Relaxed surfaces of YZnAsO (P4/nmm)

Miller indices refer to the conventional cell with roughly a = 4.0 Å, c = 9.0 Å. A slab's termination, or an adsorbate's site, needn't be the most stable one. Unless it was free, the lattice is the bulk crystal's, which may come from another functional.

A (102) slab (8 As, 8 O, 8 Y and 8 Zn atoms), relaxed in r2SCAN+rVV10:
32
Lattice="3.9239 0 0 0 11.8043 0 0 0 25.559" pbc="T T F"
O 0.981 3.86 7.738
As 0.981 7.338 7.907
Zn 0.981 9.846 7.868
Y 2.943 4.656 8.428
As 2.943 11.117 8.476
Y 0.981 1.8 8.562
Zn 2.943 8.417 8.996
O 2.943 2.609 9.205
Zn 0.981 7.25 10.453
O 0.981 1.358 10.691
As 0.981 4.762 10.987
Y 0.981 11.014 11.324
Y 2.943 2.152 11.434
As 2.943 8.456 11.576
Zn 2.943 5.984 12.044
O 2.943 0.02 12.056
Zn 0.981 4.581 13.515
O 0.981 10.545 13.503
As 0.981 2.109 13.983
Y 0.981 8.413 14.125
Y 2.943 11.355 14.236
As 2.943 5.803 14.572
O 2.943 9.207 14.868
Zn 2.943 3.316 15.106
O 0.981 7.956 16.354
Zn 0.981 2.148 16.563
Y 2.943 8.765 16.997
Y 0.981 5.909 17.131
As 0.981 11.253 17.083
Zn 2.943 0.719 17.691
As 2.943 3.228 17.652
O 2.943 6.705 17.821

A (101) slab (6 As, 6 O, 6 Y and 6 Zn atoms), relaxed in r2SCAN+rVV10:
24
Lattice="3.9239 0 0 0 9.6515 0 0 0 25.5637" pbc="T T F"
As 0.981 5.953 7.543
Zn 2.943 7.1 8.211
O 0.981 2.655 8.362
Y 2.943 3.659 8.728
Y 0.981 1.021 9.798
Zn 0.981 6.741 9.946
O 2.943 1.992 10.172
As 2.943 8.331 10.493
As 0.981 4.587 11.305
Zn 2.943 6.115 11.829
O 0.981 1.29 11.971
Y 2.943 2.278 12.404
Y 0.981 9.048 13.159
O 2.943 0.385 13.592
Zn 0.981 5.212 13.735
As 2.943 6.74 14.259
As 0.981 2.995 15.07
O 0.981 9.335 15.391
Zn 2.943 4.586 15.618
Y 2.943 0.654 15.766
Y 0.981 7.668 16.835
O 2.943 8.671 17.202
Zn 0.981 4.226 17.353
As 2.943 5.373 18.021

A (102) slab (12 As, 12 O, 12 Y and 12 Zn atoms), relaxed in r2SCAN+rVV10 with the first 16 atoms held:
48
Lattice="3.9239 0 0 0 11.8043 0 0 0 31.4213" pbc="T T F"
Zn 0.981 4.63 13.512
O 0.981 10.533 13.512
As 0.981 2.131 13.914
Y 2.943 11.342 14.233
Y 0.981 8.419 14.258
As 2.943 5.826 14.576
Zn 2.943 3.326 14.978
O 2.943 9.228 14.978
Zn 0.981 2.022 16.443
O 0.981 7.924 16.443
As 0.981 11.326 16.845
Y 0.981 5.81 17.189
Y 2.943 8.733 17.164
As 2.943 3.217 17.507
Zn 2.943 0.717 17.909
O 2.943 6.62 17.909
O 0.981 3.859 7.724
As 0.981 7.337 7.919
Zn 0.981 9.839 7.865
Y 2.943 4.66 8.414
Y 0.981 1.791 8.537
As 2.943 11.112 8.47
Zn 2.943 8.416 9.013
O 2.943 2.604 9.18
Zn 0.981 7.266 10.474
O 0.981 1.342 10.666
As 0.981 4.764 10.982
Y 0.981 10.993 11.327
Y 2.943 2.141 11.389
As 2.943 8.46 11.603
Zn 2.943 5.994 12.039
O 2.943 0.019 12.056
O 0.981 5.329 19.365
Zn 0.981 11.158 19.383
As 0.981 8.692 19.818
Y 0.981 3.206 20.032
Y 2.943 6.159 20.095
As 2.943 0.584 20.439
O 2.943 4.006 20.756
Zn 2.943 9.886 20.948
O 0.981 2.744 22.242
Zn 0.981 8.736 22.408
Y 2.943 3.556 22.885
Y 0.981 0.688 23.007
As 0.981 6.04 22.952
As 2.943 9.815 23.503
Zn 2.943 7.313 23.556
O 2.943 1.489 23.697
